Relaxed structures from a DFT study of these cases:
- W on Ga's site with added H near the interface of amorphous SiO2 on amorphous InGaZnO4 (model 2)
- W on Ga's site near the interface of amorphous SiO2 on amorphous InGaZnO4 (model 2)

They can include metastable forms and reference structures, such as a clean host or a free molecule. Learned potentials proposed many of the starting structures, and made any amorphous part.

A periodic cell (Ga19HIn20O150Si35WZn20, charge +4), relaxed in r2SCAN:
246
Lattice="11 0 0 0 11 0 0 0 26.7144" pbc="T T T"
O 1.328 7.045 0.061
In 0.024 9.062 0.141
O 3.606 9.21 0.166
O 7.247 3.761 0.306
Zn 10.606 3.533 0.578
O 6.651 6.834 0.714
Zn 5.813 0.036 0.864
O 6.826 9.419 0.92
O 9.65 10.592 0.886
Ga 2.552 10.661 1.123
Zn 2.824 7.742 1.238
Zn 2.322 2.753 1.632
Zn 0.148 6.332 1.649
O 9.95 7.902 1.594
O 3.943 6.324 1.731
O 4.218 0.185 1.824
O 8.974 5.302 1.802
O 1.539 9.25 1.814
O 0.972 4.346 1.851
O 1.522 1.033 2.133
Zn 10.504 0.832 2.173
O 9.72 2.67 2.187
In 7.778 3.493 2.338
In 8.547 9.344 2.273
In 5.742 6.721 2.582
O 3.467 3.419 2.963
O 1.382 6.875 3.124
O 6.611 2.118 3.304
In 2.877 5.378 3.279
Ga 8.619 6.17 3.409
O 7.605 7.746 3.431
Ga 4.627 10.37 3.482
O 9.058 10.994 3.498
In 0.052 3.731 3.646
O 6.914 5.139 3.566
Ga 1.678 8.659 3.629
O 3.631 8.82 3.679
O 6.462 10.306 3.704
Zn 4.82 2.523 3.974
Zn 2.021 0.992 4.124
Ga 7.433 0.836 4.387
O 9.99 5.392 4.369
O 4.595 6.359 4.411
O 3.924 0.75 4.491
O 0.479 2.029 4.635
O 1.117 10.188 4.568
Zn 10.313 0.475 4.943
Zn 6.863 8.776 5.044
O 1.743 4.702 5.089
Ga 5.907 5.239 5.291
Ga 3.825 7.84 5.446
O 8.765 1.652 5.516
O 4.702 3.753 5.611
O 1.877 7.913 5.553
O 10.049 7.978 5.652
In 0.408 6.229 5.906
O 5.133 9.145 5.947
O 8.25 9.888 6.049
O 6.278 1.123 6.146
O 6.789 6.853 6.102
Ga 2.893 3.705 6.217
O 7.246 4.309 6.312
Ga 1.321 9.591 6.401
In 4.384 0.26 6.537
O 2.618 1.874 6.554
In 9.237 3.33 6.642
O 10.952 10.988 6.769
O 4.119 6.804 7.002
O 9.701 5.339 7.07
W 9.482 8.932 7.051
Zn 7.933 0.681 7.186
Zn 6.18 2.884 7.192
Ga 7.942 5.892 7.208
O 2.852 9.987 7.275
Ga 0.969 1.478 7.431
Zn 5.695 7.828 7.488
O 0.053 3.061 7.628
O 1.264 6.284 7.897
O 8.559 7.734 7.941
O 0.167 8.812 7.907
O 2.876 4.219 7.989
O 8.1 2.368 8.186
Ga 3.102 6.098 8.334
O 4.569 0.645 8.634
O 8.534 10.286 8.571
H 7.665 9.856 8.685
Zn 3.348 2.461 8.819
Zn 0.393 4.643 8.758
O 7.282 5.565 8.935
O 5.5 3.171 8.957
O 5.706 8.921 8.997
O 1.703 1.227 9.1
In 3.672 9.74 9.194
Ga 0.656 7.613 9.343
O 2.562 7.76 9.639
O 10.496 6.203 9.719
Ga 5.755 4.76 9.823
O 4.35 5.96 9.753
Ga 8.596 2.453 9.954
O 9.993 1.275 10.064
Ga 8.751 5.77 10.074
Zn 9.667 10.415 10.286
In 5.337 1.398 10.458
Ga 0.698 1.84 10.496
O 10.976 8.944 10.63
O 0.989 3.694 10.74
O 9.121 4.065 10.676
O 3.681 2.598 10.767
In 6.732 8.714 10.762
O 3.297 10.437 11.068
O 7.309 1.877 11.162
Ga 3.673 7.019 11.224
O 8.038 7.024 11.216
O 5.833 10.565 11.45
Ga 2.683 3.805 11.629
O 6.125 4.694 11.615
O 8.444 9.673 11.633
In 1.455 9.931 11.812
Zn 10.558 4.503 12.025
O 5.315 7.766 11.993
O 0.832 0.962 12.094
O 3.023 5.549 12.19
In 9.662 8.001 12.364
O 2.722 8.163 12.416
Zn 7.033 3.296 12.625
O 10.825 6.303 12.566
In 7.346 0.243 12.724
In 6.778 6.235 12.882
In 4.256 9.656 12.897
Zn 1.409 6.981 13.289
O 2.526 3.312 13.383
O 0.301 8.95 13.462
O 6.088 1.92 13.575
O 8.097 4.629 13.599
O 10.373 3.399 13.685
O 8.957 0.639 13.846
In 0.937 1.965 13.912
O 8.209 7.466 13.866
O 2.39 10.463 13.85
O 5.631 10.527 14.203
In 3.408 4.954 14.277
O 5.255 6.078 14.388
Si 1.124 9.808 14.605
Si 9.196 4.011 14.66
Si 5.547 1.043 14.845
O 0.131 0.024 15.051
O 2.126 6.424 15.084
Si 9.48 10.923 15.172
O 4.058 1.463 15.295
O 8.938 9.423 15.289
Si 8.159 8.03 15.395
O 8.351 2.92 15.487
O 4.015 8.132 15.538
O 1.577 2.448 15.744
Si 5.283 7.122 15.676
O 6.574 8.054 15.734
O 9.845 4.996 15.781
O 1.469 8.873 15.854
O 6.54 1.159 16.116
Si 2.53 7.679 16.069
Si 3.083 2.369 16.206
O 3.815 3.928 16.175
O 9.113 0.658 16.546
Si 7.966 1.786 16.564
O 8.859 7.209 16.564
O 5.092 6.137 16.937
Si 9.349 5.781 17.124
Si 4.612 4.682 17.448
O 2.608 7.392 17.63
O 3.092 1.916 17.734
O 8.126 5.013 17.838
O 5.851 3.78 17.867
O 7.97 2.363 18.057
O 10.467 6.064 18.245
O 0.667 0.774 18.463
Si 7.345 3.773 18.505
O 3.592 4.828 18.661
Si 1.946 1.745 18.857
Si 2.527 7.891 19.172
O 1.352 3.175 19.313
O 9.762 9.769 19.335
O 2.933 9.441 19.362
Si 10.787 0.022 19.614
O 1.042 7.578 19.682
Si 10.82 6.537 19.761
O 2.809 1.039 20.04
O 7.349 3.827 20.106
O 3.528 7.031 20.081
Si 3.774 5.451 20.156
O 9.896 1.118 20.443
O 9.669 7.404 20.525
Si 2.497 10.523 20.497
O 0.183 5.188 20.599
O 5.284 5.328 20.637
O 0.902 10.42 20.639
Si 1.273 3.992 20.704
Si 9.257 8.963 20.69
O 2.71 4.66 21.078
O 7.675 8.995 21.1
Si 6.486 4.503 21.285
O 0.954 2.877 21.842
Si 9.354 0.573 21.87
O 9.787 9.963 21.935
O 3.158 10.27 21.928
O 7.733 0.509 22.021
O 7.427 5.53 22.077
O 5.802 3.362 22.2
Si 7.228 9.975 22.332
O 5.646 9.812 22.444
O 9.979 1.524 23.03
Si 4.334 10.574 22.954
O 4.703 1.131 23.127
Si 0.411 2.271 23.207
O 9.644 4.989 23.377
Si 8.274 5.88 23.384
O 8.885 7.394 23.402
Si 5.2 2.612 23.456
O 7.83 9.702 23.852
O 1.312 1.202 24.069
O 3.882 3.336 24.135
O 0.453 3.469 24.302
O 0.961 6.023 24.376
Si 8.891 8.627 24.436
O 3.859 9.996 24.394
Si 10.784 4.912 24.485
O 6.378 2.646 24.599
O 7.412 5.571 24.697
O 3.176 7.422 24.955
O 10.29 9.2 24.956
Si 4.019 8.748 25.38
Si 2.088 6.349 25.484
O 5.598 8.366 25.456
Si 1.127 1.292 25.672
Si 3.443 3.482 25.666
O 8.202 8.025 25.849
O 2.83 4.95 25.95
O 10.183 4.954 26.027
Si 6.314 2.718 26.195
O 10.665 1.812 26.251
O 2.286 2.405 26.268
O 1.464 10.854 26.333
Zn 8.907 0.878 26.417
In 8.215 5.653 26.537
Si 6.745 8.202 26.547
O 4.739 3.023 26.593
O 6.97 1.268 26.702

A periodic cell (Ga19HIn20O150Si35WZn20, charge +3, net moment 1 μB), relaxed in r2SCAN:
246
Lattice="11 0 0 0 11 0 0 0 26.7144" pbc="T T T"
In 8.35 5.668 0.019
O 1.319 6.996 0.011
O 7.017 1.326 0.088
O 3.594 9.09 0.159
O 7.333 3.812 0.546
Zn 10.723 3.453 0.632
O 6.732 6.846 0.675
O 9.663 10.521 0.809
Zn 5.866 0.063 0.917
O 6.812 9.416 0.89
Ga 2.576 10.545 1.078
Zn 2.78 7.613 1.237
O 9.895 7.839 1.312
Zn 2.399 2.632 1.661
O 3.998 6.235 1.688
Zn 0.036 6.297 1.678
O 1.471 9.204 1.743
O 4.215 0.132 1.807
O 1.066 4.193 1.955
O 9.165 5.37 2.03
Zn 10.539 0.681 2.106
O 1.539 0.933 2.129
O 9.835 2.521 2.15
In 8.575 9.215 2.197
In 5.794 6.663 2.527
In 8.027 3.527 2.655
O 1.452 6.812 2.924
O 3.47 3.315 3.054
In 2.871 5.29 3.205
O 6.669 2.126 3.379
O 7.525 7.721 3.355
O 9.043 10.917 3.423
Ga 1.577 8.56 3.537
Ga 4.587 10.337 3.487
O 6.896 5.173 3.619
In 0.162 3.499 3.744
Ga 8.714 6.144 3.743
O 3.526 8.828 3.653
O 6.411 10.296 3.75
Zn 4.869 2.47 4.032
Zn 2.001 0.804 4.057
Ga 7.473 0.757 4.324
O 4.522 6.343 4.382
O 3.877 0.705 4.52
O 9.349 4.219 4.451
O 0.924 10.064 4.463
O 9.931 7.051 4.731
Zn 10.251 0.351 4.926
O 0.6 1.829 4.912
Zn 6.811 8.668 4.956
O 1.624 4.698 5.101
Ga 5.856 5.274 5.261
Ga 3.752 7.807 5.362
O 1.82 7.822 5.472
O 8.697 1.429 5.617
O 4.667 3.781 5.631
O 8.46 9.531 5.836
O 5.051 9.135 5.901
In 0.281 6.278 6.068
O 6.701 6.901 6.104
Ga 2.866 3.757 6.168
Ga 1.182 9.481 6.249
O 6.171 1.14 6.275
O 7.144 4.378 6.349
In 9.164 3.405 6.45
In 4.342 0.178 6.559
O 2.747 1.954 6.74
O 10.898 10.87 6.832
O 4.007 6.842 6.99
Ga 0.935 1.469 7.192
Zn 6.057 2.96 7.151
O 9.613 5.398 7.249
Ga 7.857 5.949 7.207
O 2.636 10.041 7.167
Zn 7.787 0.865 7.323
Zn 5.555 7.891 7.444
O 10.98 8.422 7.406
W 9.278 9.257 7.368
O 10.983 3.004 7.495
O 2.733 4.334 7.953
O 8.428 7.853 7.981
O 8.062 2.58 8.166
O 1.099 6.243 8.17
Ga 3.02 6.224 8.368
O 8.649 10.51 8.516
Zn 0.697 4.371 8.642
O 4.565 0.32 8.706
Zn 3.329 2.592 8.722
H 5.487 9.915 8.837
O 5.359 3.18 8.935
O 5.95 9.03 8.882
O 1.632 1.215 9.018
O 7.181 5.672 8.952
In 2.724 10.255 9.226
Ga 0.649 7.78 9.284
O 2.557 7.876 9.573
O 4.285 5.992 9.744
Ga 5.698 4.788 9.808
Ga 8.567 2.67 9.911
Ga 8.733 6.007 9.965
O 0.531 9.624 10.021
O 10.159 7.184 10.146
O 9.944 1.49 10.152
Zn 9.796 10.592 10.251
In 5.202 1.348 10.468
Ga 0.7 1.915 10.463
O 9.201 4.313 10.53
O 0.986 3.785 10.646
O 3.535 2.595 10.695
In 6.798 8.787 10.733
O 7.26 2.007 11.089
Ga 3.632 7.14 11.156
O 3.324 10.631 11.171
O 7.844 7.02 11.266
O 5.929 10.592 11.449
O 8.623 9.694 11.522
Ga 2.679 3.909 11.579
O 5.954 4.706 11.63
O 5.258 7.869 11.93
In 1.449 10.073 11.924
Zn 10.503 4.542 12.003
O 0.821 1.09 12.096
O 2.977 5.657 12.165
In 9.593 7.894 12.324
O 2.658 8.253 12.37
In 7.448 0.353 12.605
Zn 6.928 3.346 12.601
O 10.802 6.269 12.718
In 6.656 6.274 12.868
In 4.271 9.684 12.877
Zn 1.432 7 13.245
O 2.483 3.395 13.327
O 0.212 9.026 13.392
O 6.1 1.897 13.53
O 8.017 4.664 13.577
O 10.293 3.43 13.658
O 8.954 0.685 13.85
In 0.894 2.053 13.918
O 8.127 7.5 13.864
O 2.333 10.471 13.924
O 5.586 10.528 14.221
In 3.37 4.999 14.267
O 5.18 6.163 14.398
Si 9.124 4.06 14.636
Si 1.034 9.813 14.616
Si 5.53 1.048 14.809
O 0.08 0.046 15.088
O 2.095 6.441 15.099
O 4.043 1.538 15.213
Si 9.431 10.953 15.186
O 8.884 9.456 15.299
Si 8.091 8.069 15.388
O 8.297 2.977 15.494
O 3.933 8.197 15.571
O 1.582 2.548 15.723
O 9.795 5.045 15.747
Si 5.213 7.201 15.693
O 6.508 8.125 15.743
O 1.331 8.83 15.84
O 6.488 1.21 16.106
Si 2.455 7.701 16.092
Si 3.093 2.421 16.168
O 3.832 3.974 16.17
O 9.053 0.702 16.546
Si 7.911 1.835 16.566
O 8.77 7.229 16.56
O 5.037 6.209 16.952
Si 9.355 5.832 17.108
Si 4.617 4.731 17.449
O 3.107 1.922 17.678
O 2.55 7.454 17.661
O 5.898 3.883 17.846
O 8.219 5.035 17.924
O 7.934 2.393 18.068
O 10.534 6.173 18.156
O 0.703 0.764 18.421
Si 7.366 3.819 18.541
O 3.618 4.806 18.684
Si 1.97 1.751 18.812
Si 2.553 7.892 19.228
O 1.356 3.171 19.272
O 9.831 9.76 19.27
O 2.965 9.433 19.465
Si 10.822 0.031 19.584
Si 10.823 6.537 19.721
O 1.096 7.52 19.79
O 2.855 1.066 19.983
O 7.332 3.859 20.141
O 3.616 7.019 20.052
Si 3.763 5.428 20.187
O 9.899 1.119 20.383
O 9.65 7.404 20.443
O 0.082 5.134 20.51
Si 2.53 10.584 20.533
Si 9.257 8.966 20.61
O 0.933 10.485 20.646
Si 1.214 3.981 20.665
O 5.215 5.215 20.786
O 7.668 9.021 20.979
O 2.61 4.714 21.056
Si 6.474 4.433 21.382
Si 9.356 0.564 21.812
O 0.928 2.862 21.804
O 7.734 0.515 21.924
O 9.786 9.953 21.853
O 3.176 10.478 21.985
O 7.362 5.457 22.229
Si 7.216 9.982 22.231
O 5.893 3.213 22.264
O 5.629 9.817 22.34
O 9.995 1.482 22.986
Si 4.388 10.577 23.015
Si 0.421 2.236 23.183
O 4.9 1.054 23.416
O 9.636 4.963 23.433
O 8.842 7.377 23.354
Si 8.27 5.858 23.488
Si 5.34 2.582 23.613
O 7.829 9.706 23.731
O 1.352 1.183 24.03
O 3.985 3.313 24.198
O 0.451 3.42 24.285
O 0.969 5.955 24.355
Si 8.89 8.646 24.351
O 3.857 9.884 24.373
Si 10.79 4.856 24.523
O 6.496 2.781 24.757
O 10.329 9.187 24.794
O 7.525 5.602 24.875
O 3.199 7.329 24.913
O 5.606 8.303 25.423
Si 4.026 8.651 25.374
Si 2.091 6.289 25.465
Si 1.19 1.255 25.642
Si 3.51 3.46 25.722
O 8.216 8.148 25.782
O 2.82 4.895 25.962
O 10.25 4.877 26.091
O 10.741 1.773 26.234
O 2.372 2.334 26.266
O 1.524 10.805 26.273
Si 6.406 2.818 26.371
Zn 8.936 0.944 26.507
Si 6.776 8.207 26.5
O 4.797 3.08 26.693
In 0.033 9.018 26.705

A periodic cell (Ga19HIn20O150Si35WZn20, charge +3, net moment 1 μB), relaxed in r2SCAN:
246
Lattice="11 0 0 0 11 0 0 0 26.7144" pbc="T T T"
O 6.98 1.288 0.003
O 1.333 7.039 0.052
In 0.033 9.059 0.114
O 3.594 9.195 0.155
O 7.246 3.785 0.309
Zn 10.613 3.526 0.582
O 6.654 6.852 0.709
Zn 5.848 0.069 0.93
O 6.842 9.439 0.905
O 9.667 10.584 0.873
Ga 2.553 10.649 1.119
Zn 2.817 7.733 1.245
O 9.946 7.887 1.524
Zn 2.307 2.744 1.65
Zn 0.132 6.322 1.656
O 3.935 6.315 1.734
O 4.215 0.169 1.827
O 8.989 5.303 1.825
O 1.536 9.241 1.808
O 0.968 4.333 1.861
O 1.523 1.015 2.125
Zn 10.507 0.812 2.185
O 9.716 2.645 2.161
In 7.78 3.484 2.347
In 8.566 9.318 2.258
In 5.733 6.732 2.587
O 3.478 3.413 2.955
O 1.36 6.865 3.13
O 6.597 2.087 3.274
In 2.866 5.366 3.282
Ga 8.602 6.149 3.446
O 7.611 7.743 3.43
Ga 4.613 10.353 3.489
O 9.055 10.97 3.487
O 6.898 5.132 3.567
Ga 1.669 8.646 3.629
In 0.026 3.713 3.659
O 3.619 8.803 3.679
O 6.449 10.294 3.7
Zn 4.82 2.511 3.97
Zn 2.014 0.972 4.12
Ga 7.425 0.82 4.371
O 9.967 5.371 4.42
O 4.579 6.345 4.423
O 3.913 0.74 4.491
O 0.477 2.001 4.641
O 1.107 10.171 4.573
Zn 10.304 0.454 4.936
Zn 6.861 8.769 5.038
O 1.748 4.688 5.096
Ga 5.901 5.232 5.292
O 8.753 1.634 5.5
Ga 3.821 7.824 5.452
O 4.711 3.73 5.619
O 1.878 7.897 5.562
O 10.064 7.991 5.668
In 0.411 6.221 5.91
O 5.125 9.139 5.946
O 6.267 1.122 6.147
O 6.791 6.856 6.105
O 8.238 9.879 6.058
Ga 2.896 3.683 6.211
O 7.247 4.317 6.318
Ga 1.315 9.569 6.405
In 4.378 0.253 6.534
O 2.608 1.857 6.574
In 9.241 3.334 6.596
O 10.918 10.958 6.775
O 4.12 6.806 7.022
O 9.705 5.334 7.128
W 9.488 8.948 7.061
Zn 7.927 0.685 7.174
Zn 6.172 2.886 7.186
Ga 7.943 5.897 7.215
O 2.84 9.987 7.28
Ga 0.947 1.458 7.428
Zn 5.7 7.836 7.486
O 0.035 3.042 7.637
O 1.268 6.272 7.92
O 0.176 8.807 7.929
O 2.899 4.198 7.983
O 8.569 7.745 7.956
O 8.11 2.375 8.168
Ga 3.105 6.065 8.331
O 4.55 0.652 8.636
O 8.524 10.299 8.579
Zn 0.325 4.657 8.722
H 7.657 9.865 8.684
Zn 3.317 2.429 8.808
O 7.264 5.593 8.945
O 5.533 3.169 8.975
O 5.695 8.927 8.999
O 1.673 1.2 9.107
In 3.66 9.743 9.195
Ga 0.661 7.61 9.349
O 2.558 7.776 9.666
Ga 5.751 4.766 9.829
O 4.331 5.948 9.768
O 10.498 6.208 9.758
Ga 8.591 2.465 9.934
O 9.976 1.279 10.092
Ga 8.742 5.784 10.068
Zn 9.661 10.414 10.281
In 5.345 1.419 10.438
Ga 0.684 1.841 10.501
O 10.965 8.942 10.646
O 9.098 4.077 10.682
O 3.671 2.602 10.755
O 0.977 3.688 10.765
In 6.728 8.725 10.757
O 3.289 10.441 11.075
O 7.315 1.89 11.163
Ga 3.659 7.033 11.221
O 8.034 7.032 11.224
O 5.83 10.582 11.446
Ga 2.679 3.81 11.622
O 6.108 4.705 11.63
O 8.439 9.679 11.639
In 1.45 9.933 11.811
Zn 10.553 4.513 12.014
O 5.309 7.777 11.993
O 0.829 0.963 12.102
O 3.003 5.56 12.193
In 9.662 8.007 12.361
O 2.72 8.171 12.437
Zn 7.045 3.309 12.611
O 10.806 6.301 12.609
In 7.351 0.258 12.71
In 6.775 6.25 12.88
In 4.257 9.675 12.884
Zn 1.407 6.982 13.284
O 2.548 3.313 13.383
O 0.296 8.963 13.47
O 6.108 1.935 13.584
O 8.094 4.639 13.614
O 10.372 3.402 13.687
O 8.947 0.633 13.864
In 0.947 1.976 13.906
O 8.202 7.483 13.873
O 2.392 10.476 13.861
O 5.632 10.538 14.202
In 3.416 4.968 14.263
O 5.256 6.098 14.396
Si 1.125 9.818 14.608
Si 9.199 4.017 14.661
Si 5.558 1.052 14.842
O 0.134 0.033 15.063
O 2.131 6.427 15.088
Si 9.484 10.923 15.184
O 4.07 1.477 15.292
O 8.956 9.419 15.323
Si 8.155 8.038 15.401
O 8.36 2.931 15.503
O 4.012 8.145 15.56
O 1.586 2.463 15.742
Si 5.283 7.14 15.683
O 6.57 8.079 15.743
O 9.855 5 15.785
O 1.466 8.878 15.858
O 6.544 1.163 16.121
Si 2.524 7.683 16.07
Si 3.094 2.385 16.196
O 3.829 3.942 16.172
O 9.118 0.661 16.557
Si 7.971 1.788 16.568
O 8.832 7.197 16.572
O 5.102 6.154 16.947
Si 9.363 5.784 17.127
Si 4.627 4.693 17.442
O 2.59 7.388 17.633
O 3.105 1.929 17.725
O 5.873 3.797 17.857
O 8.168 5.003 17.874
O 7.97 2.355 18.067
O 10.494 6.095 18.229
O 0.679 0.783 18.448
Si 7.358 3.769 18.514
O 3.61 4.826 18.66
Si 1.958 1.754 18.844
Si 2.537 7.893 19.173
O 1.362 3.183 19.302
O 9.778 9.772 19.314
O 2.935 9.445 19.354
Si 10.795 0.032 19.598
O 1.065 7.567 19.717
Si 10.828 6.542 19.756
O 2.821 1.046 20.025
O 7.342 3.815 20.115
O 3.562 7.041 20.063
Si 3.782 5.456 20.153
O 9.898 1.125 20.419
O 9.672 7.412 20.507
Si 2.504 10.532 20.487
O 0.165 5.179 20.584
O 0.91 10.436 20.626
Si 1.271 3.996 20.696
O 5.283 5.32 20.654
Si 9.263 8.972 20.671
O 2.697 4.686 21.067
O 7.68 9.008 21.072
Si 6.484 4.49 21.299
O 0.965 2.875 21.828
Si 9.357 0.582 21.85
O 9.793 9.973 21.91
O 3.167 10.279 21.914
O 7.737 0.516 21.994
O 7.425 5.514 22.09
O 5.8 3.344 22.202
Si 7.232 9.982 22.313
O 5.65 9.815 22.422
O 9.985 1.533 23.005
Si 4.34 10.568 22.951
O 4.712 1.121 23.139
Si 0.419 2.273 23.198
O 9.653 5 23.371
Si 8.277 5.879 23.392
O 8.867 7.4 23.38
Si 5.205 2.604 23.47
O 7.84 9.711 23.824
O 1.316 1.201 24.055
O 3.884 3.329 24.135
O 0.461 3.475 24.283
O 0.968 6.022 24.369
Si 8.892 8.629 24.42
O 3.853 9.976 24.377
Si 10.789 4.913 24.485
O 6.384 2.648 24.605
O 7.432 5.572 24.713
O 3.187 7.408 24.94
O 10.303 9.182 24.92
O 5.601 8.373 25.446
Si 4.019 8.737 25.377
Si 2.094 6.344 25.481
Si 1.134 1.286 25.663
Si 3.445 3.476 25.67
O 8.197 8.042 25.828
O 2.831 4.943 25.942
O 10.187 4.947 26.023
O 10.674 1.815 26.226
Si 6.322 2.733 26.206
O 2.292 2.395 26.257
O 1.473 10.846 26.316
Zn 8.915 0.906 26.457
Si 6.748 8.219 26.541
O 4.744 3.027 26.592
In 8.23 5.672 26.563

A periodic cell (Ga19HIn20O150Si35WZn20, charge +4), relaxed in r2SCAN:
246
Lattice="11 0 0 0 11 0 0 0 26.7144" pbc="T T T"
In 8.337 5.637 -0.002
O 1.324 6.991 0.025
In 0.042 9.018 0
O 7.014 1.304 0.078
O 3.621 9.1 0.166
O 7.341 3.786 0.55
Zn 10.729 3.45 0.633
O 6.734 6.825 0.677
O 9.654 10.524 0.799
Zn 5.85 0.032 0.873
O 6.808 9.394 0.895
Ga 2.59 10.548 1.076
Zn 2.796 7.622 1.226
O 9.931 7.866 1.366
Zn 2.416 2.635 1.655
O 4.002 6.24 1.696
Zn 0.047 6.296 1.664
O 1.497 9.204 1.748
O 4.225 0.139 1.811
O 1.076 4.194 1.966
O 9.164 5.378 2.028
Zn 10.547 0.693 2.066
O 1.544 0.94 2.133
O 9.852 2.531 2.169
In 8.575 9.223 2.19
In 5.802 6.66 2.526
In 8.038 3.536 2.654
O 1.447 6.808 2.944
O 3.457 3.312 3.079
In 2.869 5.293 3.201
O 6.68 2.143 3.398
O 7.524 7.728 3.357
O 9.053 10.924 3.414
Ga 1.588 8.56 3.534
Ga 4.596 10.345 3.488
O 6.907 5.178 3.625
In 0.172 3.493 3.744
Ga 8.721 6.159 3.734
O 3.537 8.835 3.668
O 6.418 10.303 3.763
Zn 4.876 2.474 4.037
Zn 2.01 0.804 4.052
Ga 7.497 0.759 4.301
O 4.527 6.344 4.383
O 3.883 0.707 4.527
O 9.37 4.223 4.458
O 0.936 10.062 4.465
O 9.916 7.055 4.758
Zn 10.261 0.35 4.915
O 0.612 1.828 4.921
Zn 6.815 8.671 4.96
O 1.622 4.7 5.115
Ga 5.862 5.278 5.261
Ga 3.76 7.809 5.364
O 1.825 7.82 5.481
O 8.701 1.427 5.614
O 4.67 3.789 5.637
O 8.469 9.539 5.828
O 5.058 9.137 5.914
In 0.284 6.281 6.068
O 6.701 6.903 6.106
Ga 2.871 3.764 6.173
Ga 1.189 9.482 6.248
O 6.166 1.151 6.304
O 7.149 4.382 6.349
In 9.163 3.406 6.446
In 4.348 0.179 6.565
O 2.751 1.961 6.742
O 10.904 10.872 6.824
O 4.01 6.843 6.991
Ga 0.936 1.475 7.178
Zn 6.064 2.968 7.16
O 9.62 5.397 7.246
Ga 7.866 5.954 7.201
O 2.639 10.047 7.172
Zn 7.794 0.866 7.318
O 10.984 8.428 7.407
W 9.282 9.262 7.361
O 10.984 3.007 7.488
Zn 5.56 7.887 7.45
O 2.735 4.338 7.957
O 8.426 7.858 7.966
O 8.066 2.581 8.164
O 1.096 6.241 8.164
Ga 3.017 6.231 8.368
O 8.653 10.51 8.513
Zn 0.696 4.369 8.64
O 4.556 0.334 8.714
Zn 3.329 2.59 8.72
H 5.485 9.913 8.846
O 5.36 3.19 8.939
O 7.183 5.677 8.945
O 5.948 9.031 8.887
O 1.626 1.217 9.01
In 2.718 10.267 9.227
Ga 0.643 7.783 9.278
O 2.545 7.875 9.566
O 4.288 6.005 9.74
Ga 5.699 4.799 9.806
Ga 8.563 2.672 9.911
Ga 8.728 6.012 9.967
O 0.524 9.629 10.018
O 9.94 1.492 10.148
O 10.146 7.197 10.129
Zn 9.785 10.597 10.26
In 5.21 1.361 10.469
Ga 0.696 1.912 10.458
O 9.208 4.317 10.514
O 0.99 3.78 10.633
O 3.534 2.586 10.69
In 6.79 8.789 10.74
O 7.253 2.011 11.083
Ga 3.628 7.134 11.16
O 3.315 10.614 11.168
O 7.836 7.022 11.262
O 5.922 10.599 11.434
O 8.612 9.692 11.518
Ga 2.678 3.9 11.578
O 5.96 4.708 11.622
O 5.252 7.875 11.93
In 1.441 10.068 11.922
Zn 10.495 4.538 12.003
O 0.821 1.088 12.088
O 2.978 5.646 12.158
In 9.584 7.895 12.328
O 2.648 8.243 12.364
In 7.42 0.348 12.621
Zn 6.929 3.348 12.607
O 10.803 6.274 12.687
In 6.653 6.271 12.872
In 4.252 9.671 12.892
O 2.475 3.387 13.321
Zn 1.428 6.989 13.25
O 0.201 9.026 13.375
O 6.071 1.906 13.514
O 8.025 4.668 13.558
O 10.295 3.433 13.65
O 8.952 0.689 13.827
In 0.886 2.046 13.918
O 8.121 7.498 13.857
O 2.327 10.458 13.915
O 5.588 10.537 14.198
In 3.361 4.983 14.276
O 5.17 6.153 14.385
Si 9.125 4.065 14.632
Si 1.022 9.806 14.608
Si 5.516 1.056 14.803
O 0.072 0.045 15.069
O 2.087 6.433 15.09
O 4.027 1.529 15.212
Si 9.421 10.958 15.169
O 8.866 9.463 15.272
Si 8.083 8.071 15.383
O 8.288 2.978 15.473
O 3.922 8.191 15.544
O 1.572 2.547 15.718
O 9.789 5.053 15.74
Si 5.201 7.194 15.682
O 6.497 8.118 15.725
O 1.315 8.816 15.823
O 6.484 1.216 16.088
Si 2.448 7.696 16.085
Si 3.08 2.413 16.174
O 3.82 3.966 16.169
O 9.046 0.708 16.527
O 8.774 7.239 16.55
Si 7.906 1.842 16.555
O 5.02 6.204 16.937
Si 9.348 5.838 17.106
Si 4.607 4.728 17.449
O 3.093 1.915 17.682
O 2.551 7.457 17.651
O 5.89 3.879 17.834
O 8.199 5.044 17.903
O 7.933 2.401 18.053
O 10.522 6.171 18.158
O 0.695 0.766 18.434
Si 7.357 3.824 18.531
O 3.613 4.807 18.686
Si 1.963 1.749 18.826
Si 2.55 7.895 19.222
O 1.355 3.171 19.282
O 9.823 9.764 19.286
O 2.957 9.437 19.454
Si 10.817 0.031 19.601
Si 10.819 6.538 19.723
O 1.092 7.521 19.777
O 2.852 1.064 19.994
O 3.614 7.023 20.044
O 7.327 3.862 20.129
Si 3.76 5.433 20.188
O 9.899 1.119 20.405
O 0.08 5.138 20.514
O 9.651 7.404 20.452
Si 2.528 10.578 20.535
Si 9.258 8.965 20.626
Si 1.214 3.987 20.672
O 0.931 10.482 20.656
O 5.214 5.222 20.786
O 7.67 9.017 21.003
O 2.61 4.721 21.061
Si 6.476 4.44 21.374
Si 9.359 0.561 21.833
O 0.926 2.873 21.818
O 9.788 9.949 21.873
O 7.738 0.511 21.956
O 3.18 10.455 21.984
O 7.377 5.462 22.212
O 5.901 3.225 22.268
Si 7.221 9.976 22.255
O 5.636 9.81 22.367
O 10.001 1.478 23.009
Si 4.387 10.578 23.015
Si 0.425 2.237 23.192
O 4.886 1.063 23.402
O 9.636 4.951 23.446
O 8.858 7.368 23.368
Si 8.274 5.852 23.481
Si 5.339 2.584 23.606
O 7.833 9.696 23.759
O 1.361 1.184 24.038
O 3.989 3.319 24.203
O 0.456 3.414 24.307
O 0.971 5.954 24.367
Si 8.901 8.635 24.363
O 3.864 9.896 24.386
Si 10.794 4.852 24.531
O 6.494 2.769 24.757
O 10.335 9.186 24.811
O 7.511 5.592 24.861
O 3.199 7.334 24.93
O 5.616 8.292 25.422
Si 4.038 8.654 25.372
Si 2.096 6.287 25.473
Si 1.195 1.256 25.646
Si 3.515 3.461 25.725
O 8.234 8.122 25.801
O 2.825 4.896 25.977
O 10.255 4.879 26.104
O 10.743 1.764 26.252
O 2.375 2.336 26.279
O 1.528 10.806 26.284
Si 6.405 2.8 26.369
Zn 8.93 0.919 26.456
Si 6.783 8.186 26.499
O 4.8 3.073 26.702
